Relaxed structures from a DFT study of these cases:
- the reaction O-H* + Hf(NEtMe)4 → O-Hf(NEtMe)3* + HNEtMe (with further changes of bonds; Hf(NEtMe)4 = tetrakis(ethylmethylamido)hafnium) on amorphous SiO2 with 4.1 OH per nm²
- tetrakis(ethylmethylamido)hafnium adsorbed on amorphous SiO2 with 4.1 OH per nm²

They can include metastable forms and reference structures, such as a clean host or a free molecule. Learned potentials proposed many of the starting structures, and made any amorphous part.

A slab (C12H44HfN4O60Si29), relaxed in r2SCAN+rVV10 with the first 34 atoms held:
150
Lattice="12.0481 0 0 -0.1842 12.0409 0 0 0 32.5" pbc="T T F"
H 6.495 8.504 6
H 1.397 2.37 6.221
H 5.891 4.253 6.189
H 11.44 11.547 6.236
O 0.269 11.59 6.618
O 0.771 2.226 6.933
O 8.161 3.645 7.092
H 10.634 4.226 7.212
Si 6.606 3.958 7.436
Si 6.571 8.685 7.449
Si 0.771 0.764 7.654
O 7.192 10.182 7.744
H 2.94 4.14 7.884
Si 9.444 3.98 8.027
O 5.941 2.668 8.148
O 7.549 7.546 8.092
O 5.076 8.57 8.086
O 2.237 0.405 8.21
O 6.488 5.182 8.481
O 9.145 0.083 8.704
O 11.695 0.874 8.784
O 9.067 5.368 8.81
O 3.884 10.753 8.875
O 9.703 2.679 8.951
Si 7.654 6.183 8.968
Si 7.948 10.878 9
Si 3.326 0.06 9.346
Si 10.2 1.178 9.301
Si 4.285 9.267 9.312
O 8.806 9.659 9.647
O 2.968 8.441 9.835
O 6.863 11.426 10.101
O 5.329 9.28 10.562
O 2.308 11.819 10.685
Si 3.038 4.29 9.319
O 3.076 5.888 9.42
O 4.472 1.159 9.659
Si 5.368 2.506 9.663
O 4.394 3.737 9.999
O 1.823 3.579 10.125
O 7.341 6.407 10.544
Si 2.867 7.004 10.535
O 6.544 2.605 10.78
O 10.35 1.104 10.905
O 1.397 6.734 11.166
Si 9.172 9.495 11.226
O 11.753 3.267 11.522
O 10.631 10.072 11.532
Si 1.318 3.297 11.639
O 4.129 7.019 11.568
O 9.047 3.2 11.723
O 9.022 7.97 11.699
Si 7.084 11.506 11.711
Si 10.456 2.387 11.9
Si 4.978 8.378 11.908
Si 7.626 2.445 11.973
Si 7.7 7.071 11.97
Si 1.986 0.268 12.135
O 7.968 0.868 12.056
O 8.107 10.336 12.107
O 1.972 1.91 12.218
O 0.293 11.834 12.381
O 6.413 7.936 12.503
O 1.741 4.566 12.595
Si 1.145 6.102 12.638
O 5.818 11.397 12.722
O 4.02 9.226 12.889
Si 11.355 10.654 12.854
O 8.062 6.049 13.169
O 11.682 6.065 13.206
O 2.716 11.555 13.243
O 10.682 1.917 13.417
O 0.135 9.396 13.433
O 7.124 2.833 13.462
O 1.883 7.208 13.592
O 10.295 11.336 13.895
Si 3.332 10.228 13.959
H 4.051 4.604 14.24
Si 1.058 8.422 14.341
Si 5.878 11.392 14.374
Si 10.286 0.804 14.523
H 3.678 2.222 14.464
Si 8.427 6.493 14.698
Si 7.35 1.973 14.843
H 1.921 3.7 14.811
H 7.64 8.676 14.809
H 7.986 10.751 14.78
O 6.173 0.858 14.927
O 8.721 1.081 14.879
Si 11.495 6.137 14.859
O 8.398 8.083 14.93
O 2.244 9.416 14.862
O 7.082 10.438 14.909
O 4.511 10.745 14.932
H 3.023 5.731 15.145
O 9.906 6.024 15.123
H 1.548 1.149 15.227
C 3.563 4.787 15.203
O 0.046 7.62 15.324
C 3.312 2.383 15.485
N 2.628 3.697 15.546
O 0.236 4.947 15.545
O 7.336 5.699 15.647
O 11.247 0.866 15.799
H 2.936 0.32 15.94
C 2.391 1.263 15.909
H 7.27 3.936 15.897
H 4.331 4.865 15.971
H 4.191 2.426 16.126
O 7.234 2.978 16.087
H 11.465 1.677 16.317
H 10.135 3.825 16.535
H 7.204 6.095 16.513
H 1.993 1.445 16.911
H 3.046 7.267 17.132
H 9.641 2.325 17.334
Hf 1.108 4.308 17.31
C 10.222 3.247 17.457
H 4.531 3.704 17.559
N 11.629 2.947 17.736
H 10.756 5.756 17.893
H 11.211 7.462 17.874
H 4.043 1.326 18.217
N 0.766 6.116 18.196
C 3.056 7.084 18.211
H 9.736 3.819 18.258
H 11.359 0.967 18.402
H 3.526 6.116 18.393
C 11.421 6.494 18.35
C 4.109 3.472 18.537
N 2.685 3.738 18.532
H 1.215 8.116 18.55
H 3.671 7.858 18.674
C 11.757 1.921 18.782
C 1.641 7.124 18.764
H 5.578 1.917 18.865
C 4.493 2.041 18.908
H 0.773 1.758 18.967
H 4.604 4.158 19.247
H 11.13 6.573 19.409
H 4.165 1.786 19.917
C 2.192 3.84 19.901
H 1.148 4.172 19.92
H 1.67 7.043 19.865
H 9.966 2.234 19.982
C 11.051 2.247 20.094
H 2.23 2.887 20.445
H 11.338 3.231 20.469
H 2.768 4.581 20.476
H 11.312 1.505 20.851

A slab (C12H44HfN4O60Si29), relaxed in r2SCAN+rVV10 with the first 34 atoms held:
150
Lattice="12.0481 0 0 -0.1842 12.0409 0 0 0 32.5" pbc="T T F"
H 6.495 8.504 6
H 1.397 2.37 6.221
H 5.891 4.253 6.189
H 11.44 11.547 6.236
O 0.269 11.59 6.618
O 0.771 2.226 6.933
O 8.161 3.645 7.092
H 10.634 4.226 7.212
Si 6.606 3.958 7.436
Si 6.571 8.685 7.449
Si 0.771 0.764 7.654
O 7.192 10.182 7.744
H 2.94 4.14 7.884
Si 9.444 3.98 8.027
O 5.941 2.668 8.148
O 7.549 7.546 8.092
O 5.076 8.57 8.086
O 2.237 0.405 8.21
O 6.488 5.182 8.481
O 9.145 0.083 8.704
O 11.695 0.874 8.784
O 9.067 5.368 8.81
O 3.884 10.753 8.875
O 9.703 2.679 8.951
Si 7.654 6.183 8.968
Si 7.948 10.878 9
Si 3.326 0.06 9.346
Si 10.2 1.178 9.301
Si 4.285 9.267 9.312
O 8.806 9.659 9.647
O 2.968 8.441 9.835
O 6.863 11.426 10.101
O 5.329 9.28 10.562
O 2.308 11.819 10.685
Si 3.016 4.297 9.33
O 3.011 5.893 9.454
O 4.469 1.165 9.662
Si 5.365 2.516 9.668
O 4.384 3.748 9.989
O 1.809 3.601 10.162
O 7.323 6.419 10.536
Si 2.853 7.018 10.57
O 6.532 2.624 10.802
O 10.355 1.098 10.902
Si 9.198 9.476 11.216
O 1.412 6.781 11.282
O 10.678 10.013 11.511
O 11.731 3.281 11.553
O 4.139 7.023 11.572
Si 1.298 3.314 11.675
O 9.006 7.961 11.712
Si 7.109 11.49 11.705
O 9.043 3.18 11.782
Si 10.454 2.364 11.917
Si 4.963 8.396 11.908
O 7.967 0.862 12.031
Si 7.608 2.434 12.005
Si 7.659 7.084 11.964
Si 2.019 0.281 12.142
O 8.179 10.361 12.104
O 1.95 1.915 12.217
O 0.347 11.783 12.392
O 6.411 8 12.486
O 1.691 4.572 12.659
O 5.87 11.323 12.732
Si 1.182 6.124 12.752
O 3.963 9.246 12.845
Si 11.423 10.583 12.825
O 7.938 6.053 13.171
O 2.789 11.623 13.258
O 10.734 1.829 13.405
O 11.718 6.146 13.357
O 0.218 9.314 13.369
O 7.107 2.757 13.508
O 1.967 7.183 13.719
O 10.386 11.244 13.907
Si 3.379 10.271 13.951
H 3.812 2.193 14.179
Si 1.169 8.46 14.371
Si 5.966 11.274 14.384
Si 10.297 0.72 14.498
H 8.052 10.473 14.597
Si 8.232 6.482 14.725
O 9.699 7.204 14.741
O 8.737 0.963 14.806
Si 11.187 6.617 14.841
Si 7.37 1.865 14.868
O 2.277 9.514 14.879
O 7.151 10.269 14.871
O 4.592 10.648 14.934
O 6.227 0.724 14.961
H 2.957 3.436 15.098
H 7.058 8.382 15.114
C 3.558 2.529 15.185
O 7.109 7.441 15.345
H 1.868 1.221 15.404
O 0.15 7.761 15.429
O 8.324 5.145 15.648
H 4.186 5.837 15.622
H 4.494 2.784 15.692
O 11.066 5.334 15.841
H 3.402 0.5 15.866
H -0.004 0.851 15.926
O 11.088 0.948 15.884
C 2.823 1.434 15.937
H 1.861 5.264 15.876
H 7.518 3.735 16.036
H 11.836 4.788 16.025
H 9.228 4.957 15.952
O 7.275 2.795 16.159
C 4.308 5.878 16.719
H 4.977 7.933 16.701
H 5.314 5.5 16.927
H 3.237 7.765 16.924
C 1.982 5.273 16.978
C 4.205 7.329 17.178
N 2.581 1.739 17.327
H 1.601 6.237 17.34
H 1.31 4.499 17.391
N 3.348 4.993 17.351
H 0.983 0.353 17.603
H 5.044 0.712 17.92
H 2.411 11.75 17.939
C 1.973 0.615 18.012
H 6.712 1.266 18.117
H 4.33 7.396 18.261
Hf 3.401 3.265 18.43
C 5.729 1.22 18.601
N 5.245 2.551 18.921
H 1.818 0.838 19.07
H 7.159 3.346 19.21
H 11.696 3.545 19.246
H 5.556 5.276 19.209
H 5.833 0.6 19.505
C 6.197 3.272 19.742
H 1.403 5.277 19.693
N 2.272 3.434 20.124
C 5.707 4.665 20.103
C 11.874 3.929 20.254
C 1.258 4.441 20.386
H 11.154 4.728 20.451
H 6.404 2.708 20.668
H 4.762 4.622 20.655
H 6.433 5.183 20.732
H 3.268 1.815 21.016
H 11.672 3.119 20.957
C 2.44 2.5 21.222
H 1.547 1.886 21.404
H 1.404 4.858 21.395
H 2.673 3.024 22.162

A slab (C12H44HfN4O60Si29), relaxed in r2SCAN+rVV10 with the first 34 atoms held:
150
Lattice="12.0481 0 0 -0.1842 12.0409 0 0 0 32.5" pbc="T T F"
H 6.495 8.504 6
H 1.397 2.37 6.221
H 5.891 4.253 6.189
H 11.44 11.547 6.236
O 0.269 11.59 6.618
O 0.771 2.226 6.933
O 8.161 3.645 7.092
H 10.634 4.226 7.212
Si 6.606 3.958 7.436
Si 6.571 8.685 7.449
Si 0.771 0.764 7.654
O 7.192 10.182 7.744
H 2.94 4.14 7.884
Si 9.444 3.98 8.027
O 5.941 2.668 8.148
O 7.549 7.546 8.092
O 5.076 8.57 8.086
O 2.237 0.405 8.21
O 6.488 5.182 8.481
O 9.145 0.083 8.704
O 11.695 0.874 8.784
O 9.067 5.368 8.81
O 3.884 10.753 8.875
O 9.703 2.679 8.951
Si 7.654 6.183 8.968
Si 7.948 10.878 9
Si 3.326 0.06 9.346
Si 10.2 1.178 9.301
Si 4.285 9.267 9.312
O 8.806 9.659 9.647
O 2.968 8.441 9.835
O 6.863 11.426 10.101
O 5.329 9.28 10.562
O 2.308 11.819 10.685
Si 3.014 4.294 9.331
O 2.998 5.89 9.458
O 4.469 1.166 9.661
Si 5.365 2.516 9.668
O 4.388 3.752 9.987
O 1.812 3.585 10.159
O 7.317 6.425 10.531
Si 2.847 7.019 10.573
O 6.533 2.617 10.803
O 10.348 1.093 10.904
Si 9.199 9.475 11.215
O 1.406 6.787 11.288
O 10.68 10.009 11.515
O 11.735 3.271 11.553
O 4.138 7.018 11.568
Si 1.303 3.309 11.674
O 9 7.962 11.714
Si 7.106 11.488 11.702
O 9.045 3.176 11.77
Si 10.455 2.361 11.917
Si 4.958 8.395 11.906
Si 7.61 2.438 12.005
Si 7.654 7.083 11.961
Si 2.018 0.279 12.146
O 7.951 0.86 12.065
O 8.184 10.366 12.103
O 1.954 1.913 12.225
O 0.342 11.785 12.4
O 6.405 7.996 12.489
O 1.698 4.572 12.648
O 5.857 11.293 12.706
Si 1.18 6.121 12.757
O 3.943 9.243 12.829
Si 11.41 10.591 12.834
O 7.942 6.032 13.145
O 2.778 11.624 13.273
O 10.722 1.833 13.411
O 11.724 6.123 13.377
O 0.198 9.328 13.401
O 7.125 2.787 13.51
O 1.96 7.186 13.72
Si 3.375 10.264 13.948
O 10.35 11.26 13.895
H 3.924 2.773 14.341
Si 1.162 8.459 14.382
H 8.042 10.391 14.43
Si 5.968 11.253 14.356
Si 10.291 0.733 14.513
Si 8.248 6.427 14.706
O 9.702 7.17 14.743
O 7.174 10.27 14.835
O 6.226 0.717 14.897
O 8.757 1.067 14.889
Si 7.34 1.875 14.858
Si 11.196 6.596 14.864
O 2.278 9.508 14.883
O 4.601 10.63 14.913
H 5.167 3.811 15.049
H 3.509 4.368 14.989
H 7.062 8.313 15.13
C 4.135 3.481 15.163
O 7.114 7.367 15.334
H 1.431 3.792 15.374
O 0.153 7.752 15.441
O 8.369 5.048 15.571
H 2.381 1.58 15.814
H -0.003 0.605 15.923
O 11.136 0.909 15.876
H 9.26 4.922 15.942
O 11.082 5.336 15.883
O 7.088 2.82 16.149
H 7.478 3.724 16.093
H 11.842 4.778 16.087
C 1.468 3.435 16.409
N 3.913 2.876 16.462
C 2.563 2.37 16.575
H 0.496 2.999 16.662
H 5.68 5.34 16.727
H 4.025 0.048 16.889
H 1.673 4.279 17.074
H 6.064 10.951 17.341
H 2.446 1.902 17.555
H 8.221 0.183 17.72
C 5.997 5.58 17.747
H 6.857 6.257 17.662
H 3.678 10.506 17.651
C 4.039 11.525 17.803
Hf 5.35 2.638 17.963
C 5.524 11.524 18.117
N 6.264 0.815 18.222
H 5.178 6.162 18.207
C 7.686 0.757 18.495
H 8.125 1.757 18.513
N 6.321 4.386 18.505
H 3.468 11.976 18.614
H 3.494 4.491 18.996
H 5.698 10.968 19.055
H 7.906 0.278 19.462
N 4.062 2.543 19.551
H 2.168 3.53 19.65
C 3.246 3.73 19.743
H 7.454 5.555 19.818
C 6.705 4.747 19.857
H 2.156 0.608 20.054
H 8.225 3.248 20.215
H 5.843 5.169 20.405
H 4.666 0.798 20.483
C 7.281 3.584 20.647
C 3.977 1.626 20.671
H 6.591 2.736 20.665
H 3.41 4.179 20.735
C 2.576 1.081 20.945
H 1.892 1.87 21.259
H 4.333 2.125 21.59
H 2.608 0.336 21.743
H 7.469 3.878 21.681

A slab (C9H35HfN3O60Si29), relaxed in r2SCAN+rVV10 with the first 34 atoms held:
137
Lattice="12.0481 0 0 -0.1842 12.0409 0 0 0 32.5" pbc="T T F"
H 6.495 8.504 6
H 1.397 2.37 6.221
H 5.891 4.253 6.189
H 11.44 11.547 6.236
O 0.269 11.591 6.618
O 0.771 2.226 6.933
O 8.161 3.645 7.092
H 10.633 4.226 7.212
Si 6.606 3.958 7.436
Si 6.571 8.685 7.449
Si 0.771 0.764 7.654
O 7.192 10.182 7.744
H 2.94 4.14 7.884
Si 9.444 3.98 8.027
O 5.941 2.668 8.148
O 7.549 7.546 8.092
O 5.076 8.57 8.086
O 2.237 0.405 8.21
O 6.488 5.182 8.481
O 9.145 0.083 8.704
O 11.695 0.874 8.784
O 9.067 5.368 8.81
O 3.884 10.753 8.875
O 9.703 2.679 8.951
Si 7.654 6.183 8.968
Si 7.948 10.878 9.001
Si 3.326 0.06 9.347
Si 10.2 1.178 9.301
Si 4.285 9.267 9.312
O 8.806 9.659 9.647
O 2.968 8.441 9.835
O 6.863 11.426 10.101
O 5.329 9.28 10.562
O 2.308 11.819 10.685
Si 3.022 4.291 9.326
O 3.016 5.886 9.458
O 4.469 1.164 9.66
Si 5.366 2.512 9.666
O 4.389 3.746 9.991
O 1.814 3.567 10.135
O 7.312 6.414 10.534
Si 2.847 7.018 10.566
O 6.533 2.606 10.799
O 10.347 1.095 10.902
O 1.394 6.792 11.247
Si 9.183 9.465 11.221
O 11.724 3.279 11.521
O 10.659 9.999 11.532
Si 1.291 3.31 11.646
O 4.128 7.027 11.574
O 8.991 7.95 11.705
Si 7.101 11.492 11.706
O 9.035 3.183 11.769
Si 10.447 2.373 11.902
Si 4.965 8.392 11.907
O 7.974 0.856 12.046
Si 7.608 2.429 12.001
Si 7.655 7.063 11.969
Si 1.992 0.274 12.137
O 8.154 10.347 12.109
O 1.93 1.913 12.226
O 0.316 11.781 12.371
O 6.405 7.981 12.496
O 1.687 4.58 12.605
Si 1.146 6.129 12.713
O 5.853 11.35 12.729
O 3.982 9.259 12.85
Si 11.407 10.579 12.84
O 7.94 6.02 13.158
O 11.696 6.166 13.304
O 2.732 11.608 13.278
O 10.729 1.848 13.394
O 0.211 9.333 13.409
O 7.102 2.758 13.5
O 1.96 7.167 13.682
O 10.361 11.257 13.909
Si 3.356 10.258 13.953
Si 1.148 8.416 14.375
H 7.972 10.347 14.442
Si 5.939 11.291 14.378
Si 10.305 0.737 14.486
Si 8.301 6.398 14.719
O 9.72 7.2 14.702
H 1.335 2.674 14.846
O 8.76 1.024 14.853
Si 7.364 1.889 14.871
Si 11.189 6.506 14.861
O 2.286 9.456 14.882
O 7.107 10.266 14.862
O 4.548 10.704 14.938
O 6.231 0.738 14.973
H 2.246 4.173 15.03
H 6.999 8.188 15.154
O 7.133 7.266 15.411
O 0.163 7.693 15.433
C 1.881 3.293 15.564
O 8.524 5.036 15.581
O 11.243 0.952 15.78
H 9.511 4.937 15.77
O 11.121 5.213 15.764
H 2.736 2.732 15.946
H 7.624 3.739 16.019
O 7.233 2.839 16.148
H 0.196 4.306 16.26
H 1.561 11.495 16.275
N 0.987 3.69 16.678
H 2.13 5.405 17.046
H 3.116 11.896 17.018
H 9.703 2.883 17.149
C 2.063 11.674 17.227
Hf 0.044 1.799 17.308
C 1.706 4.577 17.626
H 2.018 10.738 17.793
N 1.604 0.737 17.921
H 2.545 4.02 18.053
C 9.61 2.761 18.237
H -0.058 5.64 18.242
H 8.741 2.116 18.389
H 9.392 3.758 18.64
C 0.785 5.12 18.7
N 10.843 2.218 18.803
H 3.309 1.417 18.936
C 2.262 1.158 19.151
H 0.392 4.325 19.337
H 1.329 5.826 19.328
H 1.786 2.09 19.498
H 2.562 11.264 20.002
C 10.832 2.094 20.248
H 10.227 0.021 20.343
C 2.203 0.128 20.273
H 8.883 1.157 20.485
H 0.984 11.894 20.487
H 11.854 1.906 20.589
H 10.524 3.054 20.689
C 9.923 0.982 20.76
H 2.654 0.527 21.183
H 9.974 0.919 21.849

A slab (C9H35HfN3O60Si29), relaxed in r2SCAN+rVV10 with the first 34 atoms held:
137
Lattice="12.0481 0 0 -0.1842 12.0409 0 0 0 32.5" pbc="T T F"
H 6.495 8.504 6
H 1.397 2.37 6.221
H 5.891 4.253 6.189
H 11.44 11.547 6.236
O 0.269 11.59 6.618
O 0.771 2.226 6.933
O 8.161 3.645 7.092
H 10.634 4.226 7.212
Si 6.606 3.958 7.436
Si 6.571 8.685 7.449
Si 0.771 0.764 7.654
O 7.192 10.182 7.744
H 2.94 4.14 7.884
Si 9.444 3.98 8.027
O 5.941 2.668 8.148
O 7.549 7.546 8.092
O 5.076 8.57 8.086
O 2.237 0.405 8.21
O 6.488 5.182 8.481
O 9.145 0.083 8.704
O 11.695 0.874 8.784
O 9.067 5.368 8.81
O 3.884 10.753 8.875
O 9.703 2.679 8.951
Si 7.654 6.183 8.968
Si 7.948 10.878 9.001
Si 3.326 0.06 9.347
Si 10.2 1.178 9.301
Si 4.285 9.267 9.312
O 8.806 9.659 9.647
O 2.968 8.441 9.835
O 6.863 11.426 10.101
O 5.329 9.28 10.562
O 2.308 11.819 10.685
Si 3.02 4.291 9.326
O 3.017 5.885 9.457
O 4.47 1.163 9.661
Si 5.366 2.512 9.666
O 4.387 3.744 9.992
O 1.81 3.567 10.131
O 7.313 6.415 10.534
Si 2.848 7.018 10.565
O 6.534 2.609 10.798
O 10.348 1.096 10.902
O 1.394 6.793 11.244
Si 9.183 9.465 11.221
O 11.724 3.278 11.526
O 10.659 10 11.531
Si 1.291 3.31 11.644
O 4.129 7.026 11.573
O 8.992 7.951 11.707
Si 7.101 11.493 11.706
O 9.036 3.181 11.773
Si 10.448 2.37 11.906
Si 4.965 8.391 11.908
O 7.973 0.857 12.042
Si 7.607 2.43 12.001
Si 7.656 7.063 11.97
Si 1.992 0.274 12.137
O 8.154 10.347 12.11
O 1.932 1.913 12.223
O 0.316 11.782 12.372
O 6.405 7.98 12.497
O 1.69 4.582 12.6
Si 1.148 6.13 12.71
O 5.853 11.349 12.729
Si 11.407 10.578 12.84
O 3.983 9.259 12.85
O 7.944 6.018 13.156
O 11.699 6.166 13.301
O 2.732 11.608 13.277
O 10.731 1.843 13.399
O 0.212 9.332 13.408
O 7.096 2.757 13.499
O 1.962 7.168 13.679
O 10.361 11.255 13.91
Si 3.355 10.258 13.952
Si 1.149 8.415 14.373
H 7.969 10.346 14.443
Si 5.936 11.291 14.379
Si 10.297 0.732 14.488
Si 8.309 6.387 14.718
O 9.725 7.192 14.705
O 8.75 1.018 14.843
H 1.259 2.622 14.783
Si 7.357 1.887 14.869
H 2.281 4.049 14.95
Si 11.195 6.5 14.861
O 2.285 9.456 14.881
O 7.104 10.266 14.864
O 4.545 10.703 14.939
O 6.223 0.739 14.973
H 7 8.171 15.16
O 7.139 7.249 15.417
O 0.166 7.69 15.432
C 1.864 3.197 15.489
O 8.539 5.022 15.572
O 11.221 0.945 15.793
H 9.528 4.926 15.76
O 11.136 5.204 15.76
H 2.686 2.575 15.852
H 7.63 3.732 16.02
O 7.232 2.837 16.148
H 0.237 4.28 16.221
H 1.474 11.406 16.343
N 1.022 3.651 16.621
H 2.237 5.329 16.922
H 9.736 2.947 17.123
H 3.045 11.78 17.066
Hf 0.039 1.801 17.308
C 1.986 11.6 17.287
C 1.801 4.527 17.53
N 1.568 0.707 17.946
H 2.634 3.948 17.94
H 1.914 10.686 17.885
C 9.649 2.882 18.218
H 0.099 5.666 18.184
H 8.75 2.29 18.407
H 9.49 3.906 18.574
C 0.935 5.12 18.623
N 10.86 2.301 18.796
H 3.302 1.357 18.93
C 2.247 1.147 19.158
H 1.526 5.812 19.224
H 0.532 4.349 19.283
H 1.81 2.108 19.473
H 2.481 11.269 20.081
C 10.854 2.239 20.245
C 2.155 0.162 20.317
H 10.145 0.205 20.437
H 8.862 1.414 20.53
H 0.927 11.972 20.542
H 11.869 2.012 20.588
H 10.6 3.231 20.647
C 9.893 1.199 20.81
H 2.62 0.579 21.211
H 9.946 1.183 21.9

A slab (C12H44HfN4O60Si29), relaxed in r2SCAN+rVV10 with the first 34 atoms held:
150
Lattice="12.0481 0 0 -0.1842 12.0409 0 0 0 32.5" pbc="T T F"
H 6.495 8.504 6
H 1.397 2.37 6.221
H 5.891 4.253 6.189
H 11.44 11.547 6.236
O 0.269 11.59 6.618
O 0.771 2.226 6.933
O 8.161 3.645 7.092
H 10.634 4.226 7.212
Si 6.606 3.958 7.436
Si 6.571 8.685 7.449
Si 0.771 0.764 7.654
O 7.192 10.182 7.744
H 2.94 4.14 7.884
Si 9.444 3.98 8.027
O 5.941 2.668 8.148
O 7.549 7.546 8.092
O 5.076 8.57 8.086
O 2.237 0.405 8.21
O 6.488 5.182 8.481
O 9.145 0.083 8.704
O 11.695 0.874 8.784
O 9.067 5.368 8.81
O 3.884 10.753 8.875
O 9.703 2.679 8.951
Si 7.654 6.183 8.968
Si 7.948 10.878 9
Si 3.326 0.06 9.346
Si 10.2 1.178 9.301
Si 4.285 9.267 9.312
O 8.806 9.659 9.647
O 2.968 8.441 9.835
O 6.863 11.426 10.101
O 5.329 9.28 10.562
O 2.308 11.819 10.685
Si 3.014 4.296 9.325
O 3.014 5.89 9.467
O 4.471 1.163 9.66
Si 5.362 2.514 9.667
O 4.378 3.744 9.993
O 1.796 3.58 10.121
O 7.319 6.411 10.537
Si 2.844 7.023 10.575
O 6.522 2.617 10.808
O 10.347 1.092 10.901
Si 9.188 9.47 11.219
O 1.395 6.804 11.265
O 11.711 3.281 11.515
O 10.667 10.005 11.519
Si 1.276 3.316 11.631
O 4.127 7.034 11.583
O 8.999 7.955 11.702
Si 7.105 11.493 11.706
O 9.034 3.186 11.76
Si 10.442 2.369 11.901
Si 4.968 8.398 11.912
O 7.978 0.859 12.028
Si 7.61 2.429 11.997
Si 7.665 7.069 11.969
Si 1.997 0.284 12.133
O 8.16 10.35 12.109
O 1.929 1.92 12.192
O 0.324 11.786 12.369
O 6.409 7.98 12.495
O 1.667 4.582 12.595
Si 1.151 6.133 12.731
O 5.865 11.362 12.742
Si 11.425 10.574 12.825
O 3.997 9.269 12.864
O 7.963 6.038 13.168
O 11.707 6.174 13.334
O 2.75 11.627 13.268
O 10.719 1.838 13.391
O 0.235 9.323 13.373
O 7.127 2.751 13.506
H 3.561 3.584 13.486
H 5.641 4.895 13.647
O 1.976 7.174 13.693
O 10.385 11.233 13.909
Si 3.365 10.281 13.956
H 4.284 5.841 14.269
C 4.9 4.955 14.443
Si 1.165 8.437 14.366
Si 5.946 11.306 14.392
Si 10.311 0.708 14.47
C 4.046 3.707 14.457
H 7.993 10.399 14.52
H 4.667 2.812 14.606
H 1.304 2.875 14.63
Si 8.327 6.436 14.723
O 9.744 7.234 14.704
O 8.759 0.975 14.821
Si 7.396 1.881 14.877
Si 11.208 6.531 14.885
O 2.291 9.482 14.882
O 7.107 10.273 14.88
O 4.552 10.723 14.949
O 6.24 0.752 14.992
H 7.062 8.261 15.143
H 2.498 1.706 15.26
C 2.042 2.693 15.417
H 5.43 5.084 15.39
O 7.162 7.331 15.398
O 0.185 7.73 15.44
N 3.041 3.748 15.508
O 8.538 5.087 15.609
O 11.246 0.86 15.79
H 9.522 4.987 15.817
O 11.149 5.272 15.833
H 7.697 3.737 16.025
H 11.17 1.713 16.227
O 7.32 2.833 16.157
H 4.519 7.473 16.2
H 2.855 6.907 16.275
H 1.471 2.614 16.361
C 3.735 7.151 16.896
H 4.25 1.709 16.999
H 0.149 5.076 16.991
Hf 2.865 4.488 17.343
H 6.194 6.375 17.545
H 3.446 8.005 17.522
N 4.146 5.983 17.664
H 0.827 7.101 17.754
H 2.183 0.583 17.871
N 0.726 5.022 17.897
H 3.428 11.6 18.032
C 4.047 1.673 18.072
H 0.154 3.009 18.186
C 5.448 6.103 18.302
C 3.145 0.483 18.38
N 3.49 2.96 18.477
C 0.519 6.368 18.501
H 5.023 1.537 18.56
H 11.489 6.508 18.645
C 0.065 3.969 18.695
H 5.724 5.115 18.684
H 11.051 4.202 18.822
H 5.241 8.124 19.08
C 5.483 7.121 19.436
H 2.956 0.381 19.45
H 0.528 3.866 19.677
H 2.347 6.49 19.652
C 1.267 6.587 19.801
C 3.511 3.192 19.909
H 6.482 7.163 19.876
H 3.188 4.216 20.139
H 4.774 6.857 20.224
H 1.076 7.597 20.165
H 4.524 3.078 20.319
H 2.845 2.516 20.462
H 0.955 5.893 20.584
